Relaxed surfaces of HoMn6Ge6 (P6/mmm)

Miller indices refer to the conventional cell with roughly a = 5.2 Å, c = 8.2 Å. A slab's termination, or an adsorbate's site, needn't be the most stable one. Unless it was free, the lattice is the bulk crystal's, which may come from another functional.

A (10-10) slab (36 Ge, 6 Ho and 36 Mn atoms), relaxed in r2SCAN with the first 26 atoms held:
78
Lattice="5.1727 0 0 0 16.2644 0 0 0 27.2858" pbc="T T F"
Ho 2.586 0 12.15
Mn 0 2.044 12.15
Ge 2.586 2.798 12.15
Ge 2.586 5.334 12.15
Mn 0 6.089 12.15
Ho 2.586 8.132 12.15
Mn 0 10.176 12.15
Ge 2.586 10.93 12.15
Ge 2.586 13.467 12.15
Mn 0 14.221 12.15
Ge 0 0 13.643
Ge 0 4.066 13.643
Ge 0 8.132 13.643
Ge 0 12.198 13.643
Mn 1.293 2.044 14.39
Mn 3.88 2.044 14.39
Mn 1.293 6.089 14.39
Mn 3.88 6.089 14.39
Mn 1.293 10.176 14.39
Mn 3.88 10.176 14.39
Mn 1.293 14.221 14.39
Mn 3.88 14.221 14.39
Ge 2.586 0 15.136
Ge 2.586 4.066 15.136
Ge 2.586 8.132 15.136
Ge 2.586 12.198 15.136
Mn 2.586 2.064 7.518
Mn 2.586 6.069 7.518
Mn 2.586 10.196 7.518
Mn 2.586 14.201 7.518
Ho 0 0 7.639
Ho 0 8.132 7.639
Ge 0 2.803 7.678
Ge 0 5.33 7.678
Ge 0 10.935 7.678
Ge 0 13.462 7.678
Ge 2.586 0 9.069
Ge 2.586 8.132 9.069
Ge 2.586 4.066 9.205
Ge 2.586 12.198 9.205
Mn 1.294 2.025 9.925
Mn 3.878 2.025 9.925
Mn 1.294 6.107 9.925
Mn 3.878 6.107 9.925
Mn 1.294 10.157 9.925
Mn 3.878 10.157 9.925
Mn 1.294 14.24 9.925
Mn 3.878 14.24 9.925
Ge 0 0 10.649
Ge 0 4.066 10.6
Ge 0 8.132 10.649
Ge 0 12.198 10.6
Mn 2.586 2.053 16.649
Ge 0 2.81 16.588
Ge 0 5.323 16.588
Mn 2.586 6.079 16.649
Mn 2.586 10.185 16.649
Ge 0 10.942 16.588
Ge 0 13.455 16.588
Mn 2.586 14.211 16.649
Ho 0 0 16.668
Ho 0 8.132 16.668
Ge 2.586 0 18.312
Ge 2.586 4.066 18.27
Ge 2.586 8.132 18.312
Ge 2.586 12.198 18.27
Mn 1.241 2.038 18.938
Mn 3.932 2.038 18.938
Mn 1.241 6.094 18.938
Mn 3.932 6.094 18.938
Mn 1.241 10.17 18.938
Mn 3.932 10.17 18.938
Mn 1.241 14.227 18.938
Mn 3.932 14.227 18.938
Ge 0 4.066 19.619
Ge 0 12.198 19.619
Ge 0 0 19.718
Ge 0 8.132 19.718

A (0001) slab (12 Ge, 2 Ho and 12 Mn atoms, net moment 2.6 μB), relaxed in r2SCAN with the first 10 atoms held:
26
Lattice="5.1727 0 0 -2.5864 4.4797 0 0 0 30.3362" pbc="T T F"
Mn 2.586 0 13.78
Mn -1.293 2.24 13.78
Mn 1.293 2.24 13.78
Ge 0 0 14.534
Ge 2.586 1.493 15.802
Ge 0 2.986 15.802
Ge 0 0 17.07
Mn 2.586 0 17.825
Mn -1.293 2.24 17.825
Mn 1.293 2.24 17.825
Ge 2.586 1.493 7.541
Ge 0 2.986 7.541
Ge 0 0 8.998
Mn 2.586 0 9.659
Mn -1.293 2.24 9.659
Mn 1.293 2.24 9.659
Ge 2.586 1.493 11.725
Ge 0 2.986 11.725
Ho 0 0 11.775
Ho 0 0 19.848
Ge 2.586 1.493 19.864
Ge 0 2.986 19.864
Mn 2.586 0 21.963
Mn -1.293 2.24 21.963
Mn 1.293 2.24 21.963
Ge 0 0 22.7

A (10-11) slab (36 Ge, 6 Ho and 36 Mn atoms), relaxed in r2SCAN:
78
Lattice="5.1727 0 0 0 18.5688 0 0 0 25.8875" pbc="T T F"
Ge 2.586 7.882 7.55
Ge 0 17.166 7.55
Ge 0 4.43 7.76
Mn 2.586 5.351 7.806
Ge 2.586 13.715 7.76
Mn 0 14.636 7.806
Mn 1.303 0.722 7.918
Mn 3.869 0.722 7.918
Mn 1.283 10.006 7.918
Mn 3.89 10.006 7.918
Ge 2.586 2.88 8.271
Ge 0 12.164 8.271
Ho 0 7.121 8.824
Ho 2.586 16.406 8.824
Ge 0 2.18 9.626
Ge 2.586 11.465 9.626
Mn 1.317 4.27 10.007
Mn 3.855 4.27 10.007
Mn 2.586 8.941 10.029
Mn 1.269 13.555 10.007
Mn 3.904 13.555 10.007
Mn 0 18.225 10.029
Ge 2.586 6.441 10.264
Ge 0 15.725 10.264
Ge 2.586 0.224 10.39
Ge 0 9.509 10.39
Ge 2.586 2.494 11.574
Ge 0 5.697 11.589
Ge 0 11.779 11.574
Ge 2.586 14.982 11.589
Mn 0 3.176 11.958
Mn 1.294 7.807 11.978
Mn 3.878 7.807 11.978
Mn 2.586 12.461 11.958
Mn 1.292 17.091 11.978
Mn 3.881 17.091 11.978
Ge 0 0.666 12.333
Ge 2.586 9.951 12.333
Ho 2.586 4.962 12.944
Ho 0 14.246 12.944
Ge 0 9.257 13.554
Ge 2.586 18.541 13.554
Mn 1.294 2.116 13.909
Mn 3.878 2.116 13.909
Mn 0 6.747 13.929
Mn 1.292 11.401 13.909
Mn 3.881 11.401 13.909
Mn 2.586 16.031 13.929
Ge 0 4.226 14.298
Ge 2.586 7.429 14.313
Ge 2.586 13.51 14.298
Ge 0 16.713 14.313
Ge 0 0.414 15.497
Ge 2.586 9.699 15.497
Ge 2.586 3.482 15.623
Ge 0 12.767 15.623
Mn 2.586 0.983 15.858
Mn 1.317 5.653 15.881
Mn 3.855 5.653 15.881
Mn 0 10.267 15.858
Mn 1.269 14.937 15.881
Mn 3.904 14.937 15.881
Ge 0 7.743 16.261
Ge 2.586 17.027 16.261
Ho 0 2.802 17.063
Ho 2.586 12.086 17.063
Ge 2.586 7.043 17.617
Ge 0 16.328 17.617
Mn 1.303 9.201 17.97
Mn 3.869 9.201 17.97
Mn 1.283 18.486 17.97
Mn 3.89 18.486 17.97
Mn 2.586 4.572 18.081
Ge 0 5.493 18.128
Mn 0 13.856 18.081
Ge 2.586 14.777 18.128
Ge 2.586 2.041 18.337
Ge 0 11.326 18.337

A (20-21) slab (36 Ge, 6 Ho and 36 Mn atoms), relaxed in r2SCAN with the first 28 atoms held:
78
Lattice="5.1727 0 0 2.5864 16.8701 0 0 0 27.9367" pbc="T T F"
Ge 5.173 10.967 11.629
Ho 2.586 6.651 11.989
Ge 5.173 2.334 12.349
Mn 1.293 0.186 12.532
Mn 3.88 0.186 12.532
Mn 5.173 8.621 12.532
Ge 2.586 9.348 12.732
Ge 5.173 14.888 12.709
Ge 5.173 6.254 13.428
Ge 2.586 11.794 13.405
Mn 1.293 4.086 13.606
Mn 3.88 4.086 13.606
Mn 5.173 12.521 13.606
Ge 2.586 1.938 13.788
Ho 2.586 14.491 14.148
Ge 5.173 10.174 14.508
Mn 1.293 8.026 14.691
Mn 3.88 8.026 14.691
Mn 5.173 16.461 14.691
Ge 5.173 0.318 14.891
Ge 2.586 5.858 14.868
Ge 5.173 2.764 15.565
Ge 5.173 14.094 15.588
Mn 2.586 3.491 15.765
Mn 3.88 11.926 15.765
Mn 6.466 11.926 15.765
Ge 2.586 9.778 15.948
Ho 5.173 5.461 16.308
Ho 5.173 7.817 7.728
Ge 2.586 3.55 8.006
Mn 1.315 1.386 8.11
Mn 3.858 1.386 8.11
Mn 2.586 9.883 8.121
Ge 2.586 16.129 8.226
Ge 5.173 10.502 8.433
Ge 2.586 7.497 8.958
Mn 2.586 13.722 9.093
Mn 1.322 5.323 9.237
Mn 3.85 5.323 9.237
Ge 5.173 12.892 9.193
Ge 5.173 3.205 9.306
Ho 5.173 15.67 9.634
Ge 2.586 11.381 10.213
Mn 5.173 0.845 10.378
Mn 3.874 9.195 10.402
Mn 6.472 9.195 10.402
Ge 2.586 1.481 10.602
Ge 5.173 7.05 10.555
Ge 2.586 15.312 11.211
Ge 2.586 3.928 11.251
Mn 5.173 4.669 11.438
Mn 3.875 13.135 11.466
Mn 6.471 13.135 11.466
Ge 2.586 1.105 16.709
Mn 3.874 15.826 16.831
Mn 6.472 15.826 16.831
Mn 2.586 7.435 16.878
Ge 5.173 8.197 17.035
Ge 2.586 13.666 17.099
Ge 5.173 10.655 17.7
Mn 1.28 2.886 17.893
Mn 3.893 2.886 17.893
Ge 2.586 5.015 17.925
Mn 2.586 11.275 17.916
Ge 5.173 0.718 18.064
Ho 5.173 13.36 18.662
Ge 2.586 8.945 18.998
Mn 1.241 6.822 19.1
Mn 3.932 6.822 19.1
Ge 5.173 16.175 19.121
Mn 2.586 15.301 19.232
Ge 5.173 4.596 19.267
Ge 2.586 1.801 19.862
Ge 2.586 12.9 20.061
Mn 5.173 2.144 20.226
Mn 3.898 10.778 20.193
Mn 6.447 10.778 20.193
Ge 5.173 8.629 20.313
